Relaxed surfaces of MnFe4Ga (P-1)

Miller indices refer to the conventional cell with roughly a = 4.8 Å, b = 5.7 Å, c = 6.3 Å, alpha = 102.9°, beta = 111.2°, gamma = 107.2°. A slab's termination, or an adsorbate's site, needn't be the most stable one. Unless it was free, the lattice is the bulk crystal's, which may come from another functional.

A (10-2) slab (64 Fe, 16 Ga and 16 Mn atoms, net moment 230.1 μB), relaxed in r2SCAN:
96
Lattice="5.7274 0 0 2.9296 17.2087 0 0 0 26.9195" pbc="T T F"
Fe 2.179 1.42 7.372
Fe 4.953 1.541 7.36
Fe 0.774 3.359 7.776
Fe 3.544 3.389 7.76
Ga 2.186 5.456 8.115
Ga 3.684 14.17 8.206
Fe 4.982 5.357 8.279
Fe 6.343 14.06 8.289
Mn 6.369 7.538 8.365
Mn 7.872 16.214 8.41
Fe 3.7 7.503 8.661
Fe 5.123 16.245 8.694
Mn 2.243 9.648 8.975
Fe 4.937 9.6 9.205
Fe 3.534 1.02 9.328
Mn 0.699 1.008 9.351
Ga 6.467 11.736 9.393
Fe 3.591 11.793 9.502
Fe 2.151 3.063 9.76
Ga 5.02 3.109 9.801
Fe 7.881 13.72 10.13
Fe 6.469 5.089 10.208
Fe 5.009 13.66 10.237
Fe 3.558 5.072 10.261
Fe 2.199 7.044 10.511
Fe 5.068 7.03 10.595
Fe 6.504 15.642 10.635
Fe 3.654 15.667 10.631
Fe 3.59 9.027 11.122
Ga 6.547 9.024 11.112
Fe 2.136 0.382 11.348
Ga 5.009 0.373 11.371
Fe 2.279 11.127 11.534
Mn 5.044 11.099 11.494
Fe 0.797 2.448 11.809
Mn 3.549 2.448 11.763
Fe 2.102 4.548 12.248
Mn 6.547 13.145 12.236
Fe 3.548 13.151 12.176
Mn 5.072 4.55 12.292
Fe 6.492 6.64 12.607
Ga 3.596 6.659 12.606
Ga 5.075 15.223 12.68
Fe 7.932 15.211 12.674
Fe 5.066 8.645 13.108
Fe 2.156 8.624 13.168
Fe 3.612 17.145 13.386
Fe 6.502 17.178 13.358
Fe 6.539 10.589 13.534
Fe 3.649 10.556 13.561
Fe 2.156 1.881 13.811
Fe 5.066 1.902 13.751
Fe 2.219 12.524 14.246
Ga 5.076 12.511 14.24
Fe 0.73 3.885 14.312
Ga 3.626 3.866 14.313
Mn 2.149 5.975 14.627
Fe 5.12 5.977 14.672
Mn 3.604 14.589 14.683
Fe 6.604 14.584 14.743
Fe 6.424 8.078 15.11
Mn 3.673 8.077 15.157
Mn 5.107 16.635 15.425
Fe 7.873 16.608 15.385
Ga 2.213 10.152 15.548
Fe 5.085 10.143 15.572
Ga 0.675 1.502 15.807
Fe 3.632 1.499 15.798
Fe 2.153 3.496 16.325
Fe 3.647 12.093 16.284
Fe 6.497 12.067 16.288
Fe 5.023 3.482 16.409
Fe 6.48 5.437 16.711
Fe 3.664 5.453 16.659
Fe 5.142 14.075 16.682
Fe 7.998 14.015 16.79
Ga 2.202 7.417 17.119
Fe 5.07 7.462 17.159
Fe 6.56 15.941 17.417
Ga 3.685 15.999 17.526
Fe 3.688 9.506 17.592
Mn 6.523 9.518 17.568
Fe 2.284 0.925 17.715
Mn 4.978 0.877 17.944
Fe 5.028 11.49 18.226
Fe 3.522 3.023 18.259
Mn 2.279 11.52 18.509
Mn 0.852 2.988 18.555
Fe 2.239 5.168 18.641
Fe 3.808 13.675 18.631
Ga 6.467 13.564 18.713
Ga 5.036 5.07 18.804
Fe 6.448 7.167 19.144
Fe 3.678 7.137 19.159
Fe 5.043 9.105 19.548
Fe 2.268 8.985 19.56

A (10-1) slab (48 Fe, 12 Ga and 12 Mn atoms, net moment 174.1 μB), relaxed in r2SCAN:
72
Lattice="5.7274 0 0 0.0243 11.8717 0 0 0 27.5832" pbc="T T F"
Ga 5.076 2.279 7.282
Fe 2.059 2.437 7.277
Fe 4.906 4.935 7.279
Ga 2.234 5.129 7.263
Mn 3.561 0.509 8.377
Mn 0.685 6.864 8.392
Fe 0.806 0.588 8.615
Fe 3.543 3.633 8.747
Fe 0.719 3.771 8.722
Fe 3.672 6.746 8.658
Fe 3.673 9.584 8.729
Fe 0.712 9.705 8.702
Fe 5.028 5.216 10.031
Fe 2.209 5.255 10.034
Fe 2.088 2.122 10.091
Mn 5.057 2.084 10.135
Fe 2.221 10.993 10.074
Fe 5.09 11.076 10.069
Mn 2.177 8.15 10.208
Fe 4.999 8.172 10.191
Fe 0.738 3.744 11.516
Ga 3.606 3.745 11.516
Fe 0.749 0.594 11.593
Ga 3.598 0.578 11.587
Ga 0.755 6.526 11.609
Fe 3.61 6.553 11.586
Fe 3.628 9.689 11.64
Ga 0.759 9.729 11.698
Mn 2.144 2.203 12.968
Fe 5.122 2.161 13.017
Fe 2.258 8.08 13.041
Mn 5.024 8.099 13.003
Fe 2.157 5.075 13.098
Fe 5.043 5.118 13.078
Fe 2.21 11.139 13.15
Fe 5.028 11.103 13.162
Fe 3.625 6.536 14.433
Fe 0.807 6.572 14.421
Fe 0.768 0.685 14.505
Fe 3.653 0.728 14.485
Fe 3.577 9.595 14.542
Fe 0.688 3.642 14.566
Mn 3.666 3.599 14.615
Mn 0.81 9.576 14.581
Ga 5.076 7.946 15.885
Fe 2.207 7.985 15.943
Ga 2.213 5.224 15.996
Fe 5.062 5.209 15.99
Fe 2.225 11.121 15.998
Ga 5.08 11.149 15.975
Ga 2.204 2.058 16.068
Fe 5.072 2.059 16.067
Mn 0.754 3.719 17.449
Fe 0.836 9.503 17.392
Mn 3.658 9.524 17.376
Fe 3.602 0.548 17.549
Fe 3.723 3.681 17.492
Fe 0.745 6.598 17.514
Fe 3.614 6.682 17.509
Fe 0.783 0.587 17.552
Fe 2.268 2.17 18.836
Fe 5.092 2.032 18.861
Fe 5.123 7.97 18.881
Fe 2.162 8.09 18.855
Fe 2.163 10.929 18.925
Fe 5.005 5.215 18.968
Mn 2.25 5.293 19.207
Mn 5.15 10.81 19.192
Ga 3.577 0.674 20.32
Fe 0.905 0.868 20.304
Fe 3.752 3.366 20.306
Ga 0.735 3.524 20.301
